Relaxed structures from a DFT study of CHCHC adsorbed on N/Ti-terminated TiN(100)

They can include metastable forms and reference structures, such as a clean host or a free molecule. Learned potentials proposed many of the starting structures, and made any amorphous part.

A slab (C3H2N48Ti48), relaxed in rev-vdW-DF2 with the first 48 atoms held:
101
Lattice="10.7848 0 0 -4.148 9.9552 0 0 0 22.5" pbc="T T F"
N 0.01 0 6
Ti 2.084 0.415 6
N 4.158 0.83 6
Ti 6.232 1.244 6
N 8.306 1.659 6
Ti -0.405 2.074 6
N 1.669 2.489 6
Ti 3.743 2.904 6
N 5.817 3.318 6
Ti 7.891 3.733 6
N -0.82 4.148 6
Ti 1.254 4.563 6
N 3.328 4.978 6
Ti 5.402 5.392 6
N 7.476 5.807 6
Ti -1.234 6.222 6
N 0.84 6.637 6
Ti 2.914 7.052 6
N 4.988 7.466 6
Ti 7.062 7.881 6
N -1.649 8.296 6
Ti 0.425 8.711 6
N 2.499 9.126 6
Ti 4.573 9.54 6
Ti 0.01 0 8.115
N 2.084 0.415 8.115
Ti 4.158 0.83 8.115
N 6.232 1.244 8.115
Ti 8.306 1.659 8.115
N -0.405 2.074 8.115
Ti 1.669 2.489 8.115
N 3.743 2.904 8.115
Ti 5.817 3.318 8.115
N 7.891 3.733 8.115
Ti -0.82 4.148 8.115
N 1.254 4.563 8.115
Ti 3.328 4.978 8.115
N 5.402 5.392 8.115
Ti 7.476 5.807 8.115
N -1.234 6.222 8.115
Ti 0.84 6.637 8.115
N 2.914 7.052 8.115
Ti 4.988 7.466 8.115
N 7.062 7.881 8.115
Ti -1.649 8.296 8.115
N 0.425 8.711 8.115
Ti 2.499 9.126 8.115
N 4.573 9.54 8.115
N 0.012 0.002 10.241
Ti 2.086 0.413 10.207
N 4.158 0.825 10.238
Ti 6.231 1.241 10.201
N 8.307 1.659 10.238
Ti -0.405 2.075 10.208
N 1.671 2.487 10.236
Ti 3.757 2.909 10.222
Ti 7.875 3.741 10.225
N -0.821 4.148 10.234
Ti 1.258 4.566 10.216
Ti -1.24 6.219 10.217
N 0.846 6.639 10.238
Ti 2.954 7.056 10.243
Ti 7.027 7.866 10.241
N -1.654 8.295 10.24
Ti 0.429 8.708 10.212
N 2.498 9.126 10.242
Ti 4.574 9.526 10.21
N 5.818 3.321 10.272
N 3.324 4.978 10.256
Ti 5.399 5.404 10.27
N 7.479 5.807 10.258
N 4.987 7.467 10.264
Ti 0.035 0.025 12.233
Ti 4.143 0.821 12.229
Ti 8.322 1.667 12.225
Ti 1.661 2.473 12.222
Ti -0.8 4.139 12.223
Ti 0.836 6.648 12.228
Ti -1.651 8.302 12.229
Ti 2.467 9.136 12.235
N 3.72 2.877 12.347
Ti 5.829 3.241 12.349
N 7.923 3.723 12.346
Ti 3.266 4.935 12.273
N 5.392 5.445 12.321
Ti 7.548 5.794 12.274
N 2.083 0.413 12.379
N 6.229 1.246 12.393
N -0.4 2.08 12.38
N 1.259 4.566 12.389
N -1.237 6.224 12.388
N 2.884 7.064 12.357
Ti 4.958 7.631 12.44
N 7.085 7.906 12.357
N 0.422 8.71 12.382
N 4.567 9.578 12.401
C 5.505 4.879 13.596
C 5.075 7.097 14.494
C 5.342 5.764 14.72
H 4.962 7.735 15.384
H 5.441 5.32 15.72

A slab (C3H2N48Ti48), relaxed in rev-vdW-DF2 with the first 48 atoms held:
101
Lattice="10.7848 0 0 -4.148 9.9552 0 0 0 22.5" pbc="T T F"
N 0.01 0 6
Ti 2.084 0.415 6
N 4.158 0.83 6
Ti 6.232 1.244 6
N 8.306 1.659 6
Ti -0.405 2.074 6
N 1.669 2.489 6
Ti 3.743 2.904 6
N 5.817 3.318 6
Ti 7.891 3.733 6
N -0.82 4.148 6
Ti 1.254 4.563 6
N 3.328 4.978 6
Ti 5.402 5.392 6
N 7.476 5.807 6
Ti -1.234 6.222 6
N 0.84 6.637 6
Ti 2.914 7.052 6
N 4.988 7.466 6
Ti 7.062 7.881 6
N -1.649 8.296 6
Ti 0.425 8.711 6
N 2.499 9.126 6
Ti 4.573 9.54 6
Ti 0.01 0 8.115
N 2.084 0.415 8.115
Ti 4.158 0.83 8.115
N 6.232 1.244 8.115
Ti 8.306 1.659 8.115
N -0.405 2.074 8.115
Ti 1.669 2.489 8.115
N 3.743 2.904 8.115
Ti 5.817 3.318 8.115
N 7.891 3.733 8.115
Ti -0.82 4.148 8.115
N 1.254 4.563 8.115
Ti 3.328 4.978 8.115
N 5.402 5.392 8.115
Ti 7.476 5.807 8.115
N -1.234 6.222 8.115
Ti 0.84 6.637 8.115
N 2.914 7.052 8.115
Ti 4.988 7.466 8.115
N 7.062 7.881 8.115
Ti -1.649 8.296 8.115
N 0.425 8.711 8.115
Ti 2.499 9.126 8.115
N 4.573 9.54 8.115
N 0.008 0.007 10.235
Ti 2.077 0.408 10.201
N 4.15 0.82 10.229
Ti 6.231 1.247 10.213
N 8.3 1.672 10.246
Ti -0.421 2.079 10.215
N 1.665 2.485 10.233
Ti 3.75 2.921 10.216
N 5.815 3.315 10.247
N -0.827 4.148 10.236
Ti 1.25 4.56 10.214
Ti 5.401 5.381 10.226
Ti -1.229 6.226 10.214
N 0.849 6.636 10.236
Ti 2.925 7.031 10.225
N 4.985 7.47 10.244
Ti 7.057 7.884 10.209
N -1.644 8.301 10.232
Ti 0.429 8.701 10.199
N 2.5 9.119 10.232
Ti 4.573 9.552 10.233
Ti 7.864 3.757 10.265
N 3.328 4.979 10.272
N 7.48 5.817 10.261
Ti 0.026 0.013 12.228
Ti 4.137 0.794 12.215
Ti 8.331 1.586 12.239
Ti 1.673 2.468 12.221
Ti -0.735 4.144 12.223
Ti 0.841 6.652 12.23
Ti 4.96 7.573 12.233
Ti -1.623 8.335 12.225
Ti 2.476 9.129 12.223
N 3.702 2.844 12.329
Ti 5.713 3.156 12.273
Ti 3.264 4.963 12.348
N 5.445 5.432 12.338
Ti 7.621 5.945 12.298
N 2.079 0.413 12.375
N 6.224 1.221 12.406
N -0.418 2.086 12.394
N 1.264 4.562 12.406
N -1.191 6.236 12.395
N 2.926 7.06 12.377
N 7.076 7.901 12.39
N 0.43 8.707 12.379
N 4.574 9.552 12.409
N 7.854 3.756 12.493
C 5.034 4.923 13.582
C 7.476 4.366 13.809
C 6.06 4.299 14.3
H 8.224 4.159 14.59
H 5.859 3.873 15.287
